Relaxed structures: Cu3VS2Te2

In Cu3VS2Te2, every V atom was replaced by Ti, Nb or Ta. Each began in the structure of Cu3VS2Te2, and the atoms and the lattice relaxed within its symmetry.

Cu3TiS2Te2 (Cmm2), relaxed in PBEsol (VASP):
{"group": "Cmm2", "cell": {"a": 7.62, "b": 8.001, "c": 5.669}, "sites": [["Cu", "2a", 0, 0, 0.0007], ["Cu", "4c", 0.25, 0.25, 0.4478], ["S", "4d", 0.2366, 0, 0.2477], ["Te", "4e", 0, 0.2699, 0.7568], ["Ti", "2a", 0, 0, 0.491]]}

Cu3TaS2Te2 (Cmm2), relaxed in r2SCAN (VASP):
{"group": "Cmm2", "cell": {"a": 7.975, "b": 8.301, "c": 5.694}, "sites": [["Cu", "2a", 0, 0, 0.0056], ["Cu", "4c", 0.25, 0.25, 0.5352], ["S", "4e", 0, 0.2256, 0.7524], ["Ta", "2a", 0, 0, 0.5162], ["Te", "4d", 0.2276, 0.5, 0.2533]]}

Cu3TaS2Te2 (Cmm2), relaxed in PBEsol (VASP):
{"group": "Cmm2", "cell": {"a": 7.864, "b": 8.189, "c": 5.617}, "sites": [["Cu", "2a", 0, 0, 0.0046], ["Cu", "4c", 0.25, 0.25, 0.5361], ["S", "4e", 0, 0.2285, 0.7556], ["Ta", "2a", 0, 0, 0.5154], ["Te", "4d", 0.2237, 0.5, 0.25]]}

Cu3NbS2Te2 (Cmm2), held on the lattice of Cu3VS2Te2, relaxed in r2SCAN (VASP):
{"group": "Cmm2", "cell": {"a": 7.797, "b": 8.203, "c": 5.62}, "sites": [["Cu", "2a", 0, 0, 0.0042], ["Cu", "4c", 0.25, 0.25, 0.5354], ["Nb", "2a", 0, 0, 0.5168], ["S", "4e", 0, 0.229, 0.7567], ["Te", "4d", 0.2231, 0.5, 0.2492]]}

Cu3NbS2Te2 (Cmm2), held on the lattice of Cu3VS2Te2, relaxed in PBEsol (VASP):
{"group": "Cmm2", "cell": {"a": 7.695, "b": 8.086, "c": 5.542}, "sites": [["Cu", "2a", 0, 0, 0.0035], ["Cu", "4c", 0.25, 0.25, 0.5361], ["Nb", "2a", 0, 0, 0.516], ["S", "4e", 0, 0.2318, 0.7599], ["Te", "4d", 0.2195, 0.5, 0.246]]}
